Relaxed structures: P42/mnm RuO2(100) on Fm-3m Li2Te(111)

5 cells of RuO2(100) on 4 of Li2Te(111), with [010] along [10-1]; the film is strained by +2.6% and +2.1% in the plane and −3.6% along its normal. The learned potential PET-MAD placed the film on the substrate, for up to three pairs of terminations. DFT then relaxed up to 6 Å on each side of the interface, with the rest of the substrate held and the rest of the film rigid, and the same atoms of each slab alone.

The interface (40 Li, 60 O, 30 Ru and 20 Te atoms), relaxed in r2SCAN+rVV10:
150
Lattice="4.5849 0 0 0 15.8825 0 0 0 44.8" pbc="T T F"
Li 2.299 1.327 6.863
Li 0.007 5.297 6.863
Li 2.299 9.268 6.863
Li 0.007 13.238 6.863
Te 0.005 2.649 7.53
Te 2.297 6.619 7.53
Te 0.005 10.59 7.53
Te 2.297 14.561 7.53
Li 0.007 0.005 8.496
Li 2.3 3.975 8.496
Li 0.007 7.946 8.496
Li 2.3 11.917 8.496
Li 4.584 2.646 10.342
Li 2.292 6.617 10.342
Li 4.584 10.588 10.342
Li 2.292 14.558 10.342
Te 0 0 11.279
Te 2.292 3.971 11.279
Te 0 7.941 11.279
Te 2.292 11.912 11.279
Li 2.292 1.324 12.215
Li 0 5.294 12.215
Li 2.292 9.265 12.215
Li 0 13.236 12.215
Li 0 0 14.087
Li 2.292 3.971 14.087
Li 0 7.941 14.087
Li 2.292 11.912 14.087
Te 2.292 1.324 15.023
Te 0 5.294 15.023
Te 2.292 9.265 15.023
Te 0 13.236 15.023
Li 0 2.647 15.959
Li 2.292 6.618 15.959
Li 0 10.588 15.959
Li 2.292 14.559 15.959
Li 2.292 1.324 17.831
Li 0 5.294 17.831
Li 2.292 9.265 17.831
Li 0 13.236 17.831
Te 0.043 10.591 18.741
Te 2.273 14.556 18.74
Te 0.035 2.659 18.826
Te 2.267 6.617 18.774
Li 4.546 -0.001 19.708
Li 4.537 7.955 19.725
Li 2.368 11.907 19.681
Li 2.355 3.994 19.796
Li 0.159 10.65 21.535
Li 2.188 14.504 21.523
Li 2.216 6.711 21.59
Li 0.127 2.685 21.733
Te 4.418 8.053 22.508
Te 2.549 11.927 22.482
Te 4.436 15.781 22.484
Te 2.567 4.095 22.677
Li 2.073 9.398 23.426
Li 2.1 0.993 23.48
Li 0.346 13.147 23.697
Li 0.485 5.703 23.838
O 1.621 0.328 25.211
O 1.553 9.751 25.204
O 1.444 6.585 25.257
O 1.357 13.042 25.293
O 1.382 3.4 25.386
Ru 2.087 5.005 26.207
Ru 2.1 8.186 26.211
Ru 2.09 11.392 26.155
Ru 2.095 14.586 26.222
Ru 2.094 1.866 26.277
O 3.058 3.452 27.047
O 3.064 6.607 27.005
O 3.041 9.801 27.001
O 3.035 12.968 26.991
O 3.065 0.265 27.06
O 0.706 1.851 27.526
O 0.731 5.037 27.515
O 0.714 8.21 27.469
O 0.719 11.379 27.452
O 0.718 14.567 27.487
Ru 4.462 6.623 28.348
Ru 4.456 9.802 28.326
Ru 4.455 12.968 28.324
Ru 4.467 0.261 28.378
Ru 4.462 3.45 28.37
O 3.605 1.856 29.237
O 3.607 5.04 29.227
O 3.596 8.213 29.204
O 3.597 11.387 29.199
O 3.604 14.549 29.22
O 1.309 6.626 29.646
O 1.306 9.8 29.632
O 1.307 12.969 29.631
O 1.318 0.264 29.657
O 1.315 3.449 29.656
Ru 2.155 1.856 30.522
Ru 2.155 5.038 30.518
Ru 2.152 8.214 30.51
Ru 2.151 11.386 30.507
Ru 2.155 14.558 30.514
O 2.997 0.268 31.383
O 2.997 3.445 31.383
O 2.997 6.621 31.383
O 2.997 9.797 31.383
O 2.997 12.974 31.383
O 0.703 1.86 31.779
O 0.703 5.036 31.779
O 0.703 8.213 31.779
O 0.703 11.389 31.779
O 0.703 14.566 31.779
Ru 4.454 0.26 32.66
Ru 4.454 3.437 32.66
Ru 4.454 6.613 32.66
Ru 4.454 9.79 32.66
Ru 4.454 12.966 32.66
O 3.614 1.85 33.53
O 3.614 5.026 33.53
O 3.614 8.203 33.53
O 3.614 11.379 33.53
O 3.614 14.556 33.53
O 1.321 0.264 33.953
O 1.321 3.44 33.953
O 1.321 6.617 33.953
O 1.321 9.793 33.953
O 1.321 12.97 33.953
Ru 2.167 1.852 34.822
Ru 2.167 5.028 34.822
Ru 2.167 8.205 34.822
Ru 2.167 11.381 34.822
Ru 2.167 14.558 34.822
O 3.004 0.263 35.703
O 3.004 3.439 35.703
O 3.004 6.616 35.703
O 3.004 9.792 35.703
O 3.004 12.969 35.703
O 0.757 1.849 36.144
O 0.757 5.026 36.144
O 0.757 8.202 36.144
O 0.757 11.379 36.144
O 0.757 14.556 36.144
Ru 4.375 0.257 36.992
Ru 4.375 3.434 36.992
Ru 4.375 6.61 36.992
Ru 4.375 9.787 36.992
Ru 4.375 12.963 36.992
O 3.831 1.846 37.909
O 3.831 5.023 37.909
O 3.831 8.199 37.909
O 3.831 11.376 37.909
O 3.831 14.552 37.909

The strained slab of P42/mnm RuO2(100) alone (60 O and 30 Ru atoms), relaxed in r2SCAN+rVV10:
90
Lattice="4.5849 0 0 0 15.8825 0 0 0 25.92" pbc="T T F"
O 1.564 0.275 6.638
O 1.564 3.451 6.639
O 1.564 6.628 6.639
O 1.564 9.804 6.639
O 1.564 12.981 6.639
Ru 2.095 1.863 7.566
Ru 2.096 5.04 7.566
Ru 2.096 8.216 7.566
Ru 2.096 11.393 7.566
Ru 2.096 14.569 7.566
O 3.071 0.275 8.407
O 3.071 3.451 8.406
O 3.071 6.628 8.406
O 3.071 9.805 8.407
O 3.07 12.981 8.406
O 0.723 1.864 8.859
O 0.723 5.04 8.859
O 0.723 8.217 8.859
O 0.723 11.393 8.858
O 0.723 14.57 8.858
Ru 4.47 0.275 9.728
Ru 4.47 3.452 9.728
Ru 4.47 6.629 9.728
Ru 4.47 9.805 9.728
Ru 4.47 12.981 9.728
O 3.614 1.864 10.596
O 3.615 5.04 10.597
O 3.614 8.217 10.596
O 3.614 11.393 10.596
O 3.614 14.57 10.596
O 1.323 0.276 11.017
O 1.322 3.452 11.017
O 1.322 6.629 11.017
O 1.323 9.805 11.017
O 1.323 12.982 11.017
Ru 2.164 1.865 11.891
Ru 2.164 5.041 11.891
Ru 2.164 8.218 11.891
Ru 2.164 11.394 11.891
Ru 2.164 14.571 11.891
O 3.008 0.275 12.759
O 3.008 3.452 12.759
O 3.008 6.628 12.759
O 3.008 9.805 12.759
O 3.008 12.981 12.759
O 0.714 1.867 13.155
O 0.714 5.043 13.155
O 0.714 8.22 13.155
O 0.714 11.396 13.155
O 0.714 14.573 13.155
Ru 4.464 0.268 14.036
Ru 4.464 3.444 14.036
Ru 4.464 6.621 14.036
Ru 4.464 9.797 14.036
Ru 4.464 12.974 14.036
O 3.624 1.857 14.906
O 3.624 5.033 14.906
O 3.624 8.21 14.906
O 3.624 11.386 14.906
O 3.624 14.563 14.906
O 1.331 0.271 15.329
O 1.331 3.448 15.329
O 1.331 6.624 15.329
O 1.331 9.801 15.329
O 1.331 12.977 15.329
Ru 2.178 1.859 16.198
Ru 2.178 5.036 16.198
Ru 2.178 8.212 16.198
Ru 2.178 11.389 16.198
Ru 2.178 14.565 16.198
O 3.015 0.27 17.079
O 3.015 3.447 17.079
O 3.015 6.623 17.079
O 3.015 9.8 17.079
O 3.015 12.976 17.079
O 0.768 1.857 17.521
O 0.768 5.033 17.521
O 0.768 8.21 17.521
O 0.768 11.386 17.521
O 0.768 14.563 17.521
Ru 4.385 0.265 18.368
Ru 4.385 3.441 18.368
Ru 4.385 6.618 18.368
Ru 4.385 9.794 18.368
Ru 4.385 12.971 18.368
O 3.842 1.853 19.285
O 3.842 5.03 19.285
O 3.842 8.206 19.285
O 3.842 11.383 19.285
O 3.842 14.559 19.285
